Relaxed structures: amorphous Al56Hf29La15 oxynitride with 13% N

A learned potential made each cell by melting and quenching, and DFT then relaxed it at 0 K.

A cell of the glass, with its volume free (Al22Hf11La6N8O52), relaxed in r2SCAN+rVV10:
99
Lattice="10.5785 0 0 0 10.5785 0 0 0 10.5785" pbc="T T T"
O 6.155 2.296 0.123
O 5.666 9.3 0.068
La 8.192 3.314 0.363
O 2.697 2.385 0.479
O 1.197 8.248 0.561
Al 2.967 0.629 0.783
O 4.482 4.658 0.766
Al 9.077 10.326 0.76
Al 1.141 3.147 0.992
O 9.507 5.86 1.043
La 2.751 6.436 1.103
O 4.684 0.706 1.153
O 8.023 8.817 1.181
O 8.669 1.311 1.511
Hf 4.76 2.829 1.571
O 1.264 4.647 2.037
La 6.214 5.902 1.984
O 4.615 7.394 2.079
Al 1.162 9.003 2.159
O 2.421 10.328 2.214
N 10.127 9.802 2.331
O 0.766 2.257 2.473
O 9.104 4.008 2.636
Al 10.193 5.446 2.651
La 5.614 9.348 2.686
Al 8.711 8.591 2.825
N 6.187 3.306 2.983
O 1.597 7.533 3.042
Hf 9.843 1.147 3.176
N 3.532 2.327 3.247
O 7.151 7.496 3.397
O 9.531 7.014 3.485
Al 7.856 3.558 3.736
O 7.794 9.939 3.729
Al 2.955 0.562 3.822
Hf 2.03 3.584 3.832
O 3.465 4.994 3.989
O 4.701 0.296 4.33
O 8.387 2.055 4.438
O 0.48 5.331 4.462
Hf 5.124 2.401 4.632
Al 8.146 6.642 4.57
Al 1.16 7.095 4.682
O 2.438 9.596 4.722
O 1.604 1.391 4.76
O 7.822 4.958 4.823
O 9.951 0.198 4.976
O 4.987 7.653 5.261
Hf 7.957 0.228 5.511
O 0.242 8.396 5.543
Al 0.889 10.104 5.503
Al 3.469 8.513 5.667
Hf 4.236 5.677 5.756
O 1.846 3.671 5.919
O 5.237 3.901 5.895
N 2.514 6.948 5.983
O 6.439 1.578 6.093
Al 0.378 4.694 6.143
O 8.081 7.5 6.102
O 6.413 9.698 6.235
O 3.759 1.686 6.506
Al 1.949 1.899 6.487
Al 6.334 7.954 6.583
Al 5.127 0.352 6.798
O 9.925 3.494 6.791
La 7.445 3.815 7.038
O 5.995 6.171 6.952
O 1.316 0.224 7.057
O 3.971 9.453 7.056
O 0.085 6.096 7.221
Hf 9.721 8.025 7.225
O 8.928 9.971 7.228
O 3.652 5.171 7.743
Hf 2.206 6.637 8.105
O 1.361 2.292 8.278
O 1.027 8.365 8.28
O 6.209 8.172 8.43
Al 10.206 3.067 8.526
N 5.201 0.648 8.648
O 8.744 2.017 8.555
Al 8.897 0.308 8.721
La 4.174 2.856 8.684
Al 1.269 0.521 8.801
O 6.034 4.207 8.837
O 8.901 4.544 8.922
Hf 5.417 6.15 8.906
Hf 4.331 9.27 9.053
N 9.175 7.882 9.303
N 3.693 7.31 9.368
O 1.314 5.681 9.666
Hf 9.919 5.978 9.756
Al 0.236 8.768 9.801
O 2.655 10.474 9.774
N 10.374 10.552 9.814
O 7.724 10.434 9.946
Al 7.29 8.367 10.081
Al 6.027 0.544 10.277
O 10.538 3.225 10.322
O 6.739 6.61 10.41

A cell of the glass, with its volume free (Al22Hf12La6N8O54), relaxed in r2SCAN+rVV10:
102
Lattice="10.89 0 0 0 10.89 0 0 0 10.89" pbc="T T T"
Al 7.056 3.475 0.119
O 1.454 6.634 0.082
O 9.792 7.497 0.065
O 9.658 4.62 0.192
O 4.147 6.182 0.176
O 5.907 0.349 0.696
O 7.034 5.214 0.818
Hf 2.701 2.638 0.901
Al 4.1 7.85 0.876
O 3.337 0.754 1.176
Al 0.273 7.126 1.239
La 1.146 10.577 1.248
O 9.797 0.967 1.55
O 0.745 2.843 1.487
N 5.698 8.427 1.624
O 7.463 2.781 1.68
Al 10.606 4.248 1.655
Hf 7.879 0.698 1.783
N 2.985 8.988 1.845
Al 4.36 10.348 1.855
O 0.359 5.75 2.315
O 0.376 8.525 2.25
O 7.944 9.672 2.456
O 3.227 3.149 2.678
Hf 7.737 4.715 2.723
N 9.609 3.943 3.177
Hf 10.234 1.94 3.347
O 8.769 6.463 3.317
Hf 6.336 8.985 3.512
Hf 2.236 8.174 3.574
N 5.029 10.498 3.556
O 0.471 0.195 3.738
O 8.362 1.125 3.737
O 3.347 6.577 3.699
Al 10.288 5.653 3.902
La 9.577 8.866 3.941
O 6.437 4.681 4.106
Al 2.652 2.756 4.242
O 0.903 2.73 4.523
O 0.514 7.275 4.481
O 6.379 7.508 4.9
O 2.664 9.441 5.019
Al 3.95 10.682 4.991
O 2.89 1.225 5.142
Al 3.538 5.57 5.083
O 7.615 9.903 5.139
O 3.195 3.911 5.377
Al 6.367 5.819 5.401
Al 8.444 0.606 5.51
O 9.878 1.824 5.529
Hf 0.898 0.761 5.747
N 10.531 5.211 5.746
O 10.101 10.26 5.968
Al 0.841 6.59 6.082
Al 10.62 3.387 6.153
O 4.858 5.725 6.236
O 2.515 6.317 6.344
O 9.006 7.597 6.283
O 4.845 10.67 6.523
O 7.494 5.275 6.664
Al 9.163 5.829 6.876
N 7.576 1.217 7.044
La 6.834 8.676 7.018
Al 9.974 8.88 7.036
O 1.016 2.589 7.119
O 5.533 2.773 7.148
O 0.523 7.912 7.246
Al 5.718 0.953 7.488
O 9.359 3.676 7.545
O 1.522 10.845 7.524
La 3.285 3.172 7.64
Al 3.847 6.571 7.557
O 4.798 8.015 7.562
Hf 7.344 3.384 7.741
O 9.032 9.357 8.441
La 3.471 9.661 8.389
O 9.521 6.262 8.601
O 1.171 5.313 8.703
O 4.132 5.205 8.757
O 2.659 7.312 8.848
O 6.359 10.389 8.812
Hf 8.237 0.527 8.869
O 10.117 1.094 8.877
O 4.461 1.225 8.889
Al 0.716 0.201 9.077
Hf 0.609 7.211 9.164
La 0.114 3.295 9.439
O 6.88 4.74 9.379
N 7.293 2.162 9.709
O 7.253 7.688 9.849
Al 2.671 5.713 9.946
N 0.483 9.436 9.927
O 1.538 1.345 10.161
Al 5.203 5.028 10.209
Hf 8.344 6.103 10.243
Al 9.573 9.153 10.173
Al 5.526 1.541 10.257
O 2.487 3.96 10.333
O 4.419 8.994 10.363
Hf 6.374 9.245 10.767
O 8.328 10.263 10.781
O 5.166 3.28 10.851

A cell of the glass, with its volume free (Al22Hf11La6N8O52), relaxed in r2SCAN+rVV10:
99
Lattice="10.7556 0 0 0 10.7556 0 0 0 10.7556" pbc="T T T"
O 2.81 5.26 0.146
Al 6.053 6.52 0.147
O 8.447 1.92 0.208
O 5.702 2.894 0.292
Al 1.013 5.065 0.348
O 1.723 0.816 0.534
O 1.859 7.73 0.535
Hf 9.352 6.803 0.573
O 0.349 3.506 0.804
O 8.447 4.843 0.775
N 7.324 7.494 1
O 6.97 10.495 1.202
Hf 3.37 6.89 1.477
O 5.383 5.735 1.588
O 4.455 0.519 1.658
O 0.057 5.861 1.744
Al 8.181 9.134 1.669
Al 8.226 1.109 1.773
O 9.369 10.518 1.854
Al 2.719 0.749 1.977
Hf 9.772 3.992 2.158
O 9.515 7.963 2.232
La 4.739 3.517 2.343
Al 5.828 10.709 2.711
O 2.586 2.333 2.818
O 3.059 5.363 2.817
O 4.575 7.914 2.842
Hf 6.393 6.967 2.941
O 6.863 1.437 3.039
O 9.184 2.184 2.953
O 2.047 10.326 3.071
O 7.106 9.147 3.23
O 8.571 5.507 3.284
O 0.286 4.318 3.816
Hf 10.214 6.837 3.819
La 10.751 0.111 3.914
Al 1.695 3.158 4.041
O 6.073 5.147 3.957
O 1.431 7.13 4.199
O 4.965 10.688 4.289
Al 2.531 5.821 4.406
Al 7.889 1.726 4.486
La 3.236 9.064 4.503
O 4.896 2.857 4.713
Al 8.066 9.178 4.744
N 9.786 8.556 4.846
Al 7.778 5.323 4.943
O 7.244 7.178 4.942
O 8.614 0.2 5.032
O 0.66 2.273 5.17
O 2.596 4.225 5.159
O 8.614 3.145 5.294
Al 10.285 3.805 5.428
Al 4.977 1.258 5.467
O 3.81 6.484 5.457
O 9.519 5.603 5.593
Hf 4.95 4.612 5.672
O 1.222 9.884 6.001
O 6.699 1.417 6.066
O 7.102 9.371 6.241
O 3.523 1.103 6.477
N 6.818 4.735 6.454
Al 10.624 8.801 6.466
Al 6.925 7.689 6.632
O 3.683 8.951 6.833
Al 8.03 10.739 7.047
O 0.048 4.091 7.114
Al 3.854 7.241 7.098
Hf 7.739 2.952 7.265
La 2.157 3.153 7.339
O 5.545 6.931 7.382
O 0.211 7.378 7.446
O 4.353 4.021 7.516
O 9.481 9.639 7.555
Hf 2.525 10.414 7.566
O 8.89 1.396 7.791
Hf 9.84 5.715 7.897
N 8.057 7.068 7.994
Al 6.815 5.63 8.108
N 2.795 6.564 8.359
O 1.385 1.295 8.546
N 8.319 4.383 8.644
O 6.338 2.453 8.689
Al 8.494 8.68 8.741
O 1.204 9.502 8.849
O 7.37 10.073 8.771
O 3.676 0.068 9.249
Al 4.938 3.463 9.184
Hf 1.305 7.568 9.315
O 3.375 2.807 9.596
N 5.716 5.194 9.586
Al 3.897 5.962 9.611
La 10.282 0.33 9.711
N 10.738 5.973 9.803
Al 2.579 1.303 9.893
La 5.78 0.424 10.08
O 9.447 8.618 10.231
Hf 7.512 3.566 10.328
O 4.524 7.364 10.572

A cell of the glass, with its volume free (Al22Hf12La6N8O54), relaxed in r2SCAN+rVV10:
102
Lattice="10.8433 0 0 0 10.8433 0 0 0 10.8433" pbc="T T T"
O 5.892 1.323 0.149
Al 9.475 3.648 0.14
O 3.232 2.19 0.23
Al 6.526 8.228 0.63
La 6.242 4.799 0.769
O 3.686 7.272 0.811
O 10.821 3.005 1.112
Hf 9.45 6.826 1.118
Al 4.646 1.777 1.227
O 8.076 3.434 1.237
Hf 0.68 9.365 1.171
Al 10.518 1.278 1.277
O 7.494 6.959 1.387
Al 2.253 6.497 1.502
O 5.363 9.162 1.524
O 2.256 4.776 1.761
O 1.05 0.421 1.872
O 0.775 7.382 1.862
O 4.978 3.238 2.204
O 9.224 0.776 2.324
Al 3.921 8.436 2.266
O 4.317 0.544 2.45
O 2.458 9.439 2.468
O 9.934 9.009 2.618
O 9.83 5.87 2.827
Al 2.54 0.46 2.911
Hf 8.096 2.505 3.033
Al 5.81 10.309 2.983
O 3.159 7.016 3.145
O 2.398 2.239 3.187
O 7.294 9.221 3.245
Al 8.719 10.246 3.412
La 0.835 4.07 3.458
N 6.963 0.879 3.593
Al 3.91 3.022 3.643
Hf 10.656 7.423 3.891
O 4.678 9.111 3.949
O 9.842 2.756 3.973
O 7.105 3.577 4.431
O 3.232 4.43 4.412
Al 3.842 6.027 4.429
O 5.602 5.886 4.507
O 2.348 0.14 4.715
O 0.699 5.936 4.944
O 4.607 2.033 5
La 6.882 7.822 5.018
Hf 2.931 9.039 5.062
O 0.928 8.652 5.154
O 9.392 10.237 5.165
O 9.253 7.66 5.252
La 10.742 1.245 5.443
Hf 6.61 1.603 5.491
Al 6.345 4.712 5.671
O 3.375 7.122 5.773
Hf 3.462 1.162 6.362
O 8.497 1.721 6.387
O 1.836 2.286 6.396
Al 0.314 5.692 6.623
O 7.562 5.666 6.558
N 6.565 10.762 6.593
Hf 10.314 8.762 6.687
O 6.356 3.271 6.819
O 10.7 3.978 6.785
N 3.64 9.899 6.821
O 4.769 5.191 7.089
O 6.119 8.06 7.24
Al 3.412 6.265 7.285
Al 8.302 0.175 7.384
O 1.937 5.282 7.418
Al 5.43 9.663 7.42
Al 1.425 3.556 7.533
O 10.307 0.52 7.715
La 8.571 3.594 7.736
N 10.278 6.866 7.708
O 1.14 8.836 7.93
O 8.816 9.277 8.02
N 4.126 2.016 8.119
Hf 5.147 3.773 8.441
La 7.678 6.952 8.447
O 3.399 7.381 8.673
Hf 2.878 9.505 8.796
O 7.881 0.476 9.105
O 1.886 0.352 9.155
Al 0.105 1.358 9.182
N 1.394 2.891 9.214
O 5.002 10.001 9.172
Al 2.884 1.755 9.395
O 6.873 4.325 9.382
Hf 0.588 7.422 9.373
O 9.617 2.627 9.572
Al 9.003 9.909 9.846
Al 6.39 0.039 9.979
N 4.096 4.799 10.017
Al 4.188 6.659 10.083
O 5.902 7.084 10.23
O 1.501 6.004 10.507
N 10.002 8.343 10.536
O 1.862 8.826 10.47
O 10.343 0.226 10.614
O 9.413 5.379 10.626
O 7.414 9.487 10.642
Hf 2.273 4.088 10.722

A cell of the glass, with its volume free (Al22Hf11La6N8O52), relaxed in r2SCAN+rVV10:
99
Lattice="10.7439 0 0 0 10.7439 0 0 0 10.7439" pbc="T T T"
N 0.117 9.29 0.018
O 7.892 4.044 0.177
Hf 9.638 7.718 0.304
O 6.599 10.574 0.364
O 2.906 8.62 0.487
O 3.913 2.096 0.616
O 9.187 0.692 0.745
La 10.437 4.467 0.694
Al 3.53 4.873 0.738
O 2.072 3.947 0.876
Al 5.494 2.769 0.955
O 2.067 0.478 1.077
O 5.297 4.507 1.245
La 4.477 10.244 1.26
O 0.486 6.802 1.422
Al 2.221 2.279 1.454
O 5.426 7.703 1.533
Al 7.331 4.889 1.607
O 8.523 6.314 1.559
Al 2.1 7.512 1.615
O 3.308 6.235 1.842
Hf 7.659 0.451 2.046
O 0.334 2.4 2.038
O 6.261 1.831 2.199
O 9.15 8.909 2.182
La 0.2 10.601 2.244
Hf 7.304 7.954 2.27
O 8.39 4.005 2.842
Al 4.811 6.424 2.863
O 6.576 5.855 2.967
O 2.912 2.344 3.092
O 1.99 8.439 3.148
N 6.674 9.832 3.351
O 9.15 1.018 3.563
Hf 10.02 3.021 3.634
O 4 10.372 3.633
Al 8.102 5.499 4.029
O 4.176 5.177 4.118
Al 2.979 0.954 4.161
O 8.081 7.348 4.222
La 10.504 7.651 4.179
O 9.94 5.278 4.307
N 4.822 7.636 4.315
Al 3.39 8.762 4.252
O 1.086 3.612 4.38
O 1.383 0.301 4.456
Al 5.605 0.352 4.528
Hf 3.255 3.591 4.796
N 4.317 1.804 5.154
Al 8.731 0.82 5.343
O 6.979 1.347 5.299
Hf 6.645 8.515 5.294
O 1.365 6.492 5.363
O 9.378 2.587 5.531
Al 0.631 4.916 5.518
O 7.587 4.854 5.575
Al 4.683 6.236 5.599
O 8.27 9.77 5.789
O 2.76 9.117 5.858
O 5.383 9.962 5.964
Al 1.163 10.295 6.073
O 6.261 6.861 6.43
O 10.245 0.475 6.461
Al 8.699 3.85 6.496
O 2.072 4.094 6.468
N 0.152 8.721 6.529
Hf 5.796 2.442 6.576
N 4.873 4.37 6.56
O 10.168 4.775 6.903
O 3.672 6.654 6.993
Al 6.538 5.188 7.104
Hf 1.829 7.615 7.071
O 2.276 0.44 7.181
Al 9.45 9.721 7.157
Hf 4.093 10.162 7.612
La 0.864 2.232 7.75
N 7.427 3.426 7.682
O 5.035 1.246 7.911
Hf 3.281 4.817 7.997
O 1.479 5.999 8.248
Al 10.647 5.322 8.522
O 2.712 8.812 8.509
O 3.056 2.956 8.73
O 5.675 9.211 8.762
N 8.684 10.045 8.77
O 6.413 5.502 8.88
O 0.026 3.786 9.336
O 0.542 0.734 9.408
Al 7.026 3.88 9.409
Al 4.245 1.886 9.481
O 3.72 0.176 9.644
O 9.816 6.313 9.65
Al 7.173 9.655 9.67
O 5.797 2.725 9.946
O 3.699 5.5 9.864
La 5.225 7.245 9.893
Hf 1.882 9.999 10.006
Al 9.826 10.689 10.017
O 7.59 8.202 10.742

A cell of the glass, with its volume free (Al22Hf12La6N8O54), relaxed in r2SCAN+rVV10:
102
Lattice="10.8028 0 0 0 10.8028 0 0 0 10.8028" pbc="T T T"
Hf 9.112 4.232 0.117
O 2.374 4.618 0.064
N 4.854 5.536 0.231
Al 6.758 2.612 0.384
O 0.763 6.893 0.562
O 6.564 7.69 0.641
O 5.156 9.743 0.888
La 2.974 0.186 1.141
O 0.504 1.007 1.091
O 9.653 8.411 1.072
O 5.255 2.529 1.219
Hf 3.962 4.028 1.348
Al 1.321 5.362 1.273
O 8.017 2.381 1.602
N 10.766 4.178 1.593
La 4.036 7.466 1.603
O 8.425 5.289 1.829
Al 0.64 2.553 1.907
La 9.063 0.027 1.953
Al 0.404 8.089 2.001
O 2.429 2.633 2.141
Hf 7.7 7.191 2.213
O 2.01 8.804 2.385
Al 6.034 9.698 2.422
O 2.668 5.524 2.508
Al 9.841 5.121 2.939
O 5.916 0.457 3.129
O 0.037 6.651 3.057
O 5.978 6.731 3.082
N 7.661 9.104 3.082
O 4.753 4.198 3.2
O 4.788 8.911 3.45
O 10.524 9.252 3.418
N 2.876 0.375 3.648
O 0.402 1.989 3.624
La 6.472 2.634 3.552
Al 2.217 2.028 3.848
O 8.541 6.391 4.03
O 8.576 0.654 4.449
O 9.91 4.213 4.434
Hf 1.418 9.844 4.352
Hf 3.399 4.98 4.508
Al 5.642 7.617 4.585
Hf 4.605 10.673 4.648
Hf 10.073 7.592 4.788
Al 7.842 9.854 4.804
O 2.822 3.092 5.062
Hf 9.807 2.228 5.172
O 3.999 7.021 5.228
O 7.938 3.141 5.256
O 5.139 1.612 5.369
O 1.79 5.65 5.502
O 6.212 9.286 5.508
Hf 8.296 5.123 5.621
O 6.55 6.465 5.749
N 0.983 8.279 5.694
O 9.059 9.058 5.874
N 0.588 0.23 5.954
O 4.717 4.358 6.004
O 3.328 9.852 6.009
Al 2.405 7.22 6.065
Al 4.244 2.684 6.439
O 9.709 6.295 6.375
Al 2.212 0.156 6.899
O 10.507 3.04 6.858
Al 5.784 5.369 6.914
Hf 10.611 9.535 7.223
O 3.091 1.592 7.349
O 7.294 4.552 7.363
La 0.603 5.231 7.542
La 5.032 8.458 7.641
O 2.537 6.994 7.815
O 5.397 2.52 7.912
O 8.398 1.918 8.037
O 1.744 9.756 8.062
O 2.683 4.131 8.32
Al 7.06 3.088 8.406
N 5.191 6.107 8.404
Al 10.09 2.498 8.535
Al 2.508 2.467 8.83
O 9.831 10.56 8.83
O 0.096 7.915 8.929
O 0.924 1.747 9.007
Al 5.053 1.205 9.11
O 6.746 8.119 9.058
O 5.252 10.265 9.053
O 10.242 4.125 9.26
Hf 3.456 5.78 9.402
Al 1.746 8.582 9.395
Al 8.321 0.69 9.468
O 6.669 1.51 9.81
O 3.585 1.691 9.995
Hf 6.587 6.125 9.952
Al 0.238 0.519 10.126
N 7.225 4.012 10.075
O 3.169 7.763 10.12
O 8.816 6.223 10.234
O 9.535 1.765 10.261
Al 6.37 9.314 10.346
Al 10.063 7.436 10.429
O 1.327 9.92 10.537
O 7.819 10.282 10.721
